Crystal record: KCa2TaO5 (Immm)

This crystal was modelled from RbSr2TaO5 (Immm; itself a constructed crystal) by replacing Sr by Ca, then replacing Rb by K.

How was it computed?
Structure relaxed by r2SCAN in a DFT program. Relaxed separately: the hybrid HSE06.

Computing times, on virtual CPUs of a shared AMD EPYC server
Method | k-points | One run
r2SCAN | 6×6×6 | 54 s on 1 CPU
r2SCAN+D3(BJ)-ATM | 6×6×6 | 28 s on 1 CPU
HSE06 | 4×4×4 | 64 s on 1 CPU
CAM-B3LYP | 4×4×4 | 84 s on 1 CPU
One run is the wall time to compute the 9-atom cell from scratch, at fixed geometry with those k-points, plus any analysis of its bands, orbitals and charges, which differs between methods. Semilocal runs correct the energies, forces and stresses of HSE06 and CAM-B3LYP for a coarse k-mesh, and a single run's time leaves them out.

The HSE06 k-mesh is coarse, which can put its gap about 0.05 eV off.

What does the calculation predict?
Property | Method and value
Band gap (eV) | r2SCAN gives 3.70, HSE06 gives 4.78
Formation energy (eV/atom) | r2SCAN gives −3.046, HSE06 gives −2.860
Volume per atom (Å³) | r2SCAN gives 14.35, HSE06 gives 14.39
Mean static permittivity | r2SCAN gives 22.0

In r2SCAN the gap is indirect; the valence edge is mainly O p; the conduction edge is mainly Ta d and O p. CAM-B3LYP typically makes a semiconductor's gap 2.5 eV too wide. The hybrid CAM-B3LYP in a DFT program disagrees on the band gap, giving 7.97 eV.

What is known of its stability?
At 0 K, r2SCAN finds no imaginary vibration at the zone centre, though the machine-learned potential MACE-MPA-0 finds it unstable, with imaginary vibration in a supercell of 72 atoms (down to 34i cm⁻¹).

Where are the atoms?
The crystal is orthorhombic (Immm). Its primitive cell in JSON:
{"lattice_angstrom": [[-3.955, 0.0, 0.0], [0.0, 5.9543, 0.0], [1.9775, -2.9771, -5.4854]], "species": ["O", "O", "O", "O", "O", "K", "Ca", "Ca", "Ta"], "fractional": [[0.0, 0.5, 0.0], [0.6346, 0.8581, 0.2692], [0.3654, 0.1419, 0.7308], [0.6346, 0.4111, 0.2692], [0.3654, 0.5889, 0.7308], [0.0, 0.0, 0.0], [0.2231, 0.7231, 0.4461], [0.7769, 0.2769, 0.5539], [0.5, 0.5, 0.0]]}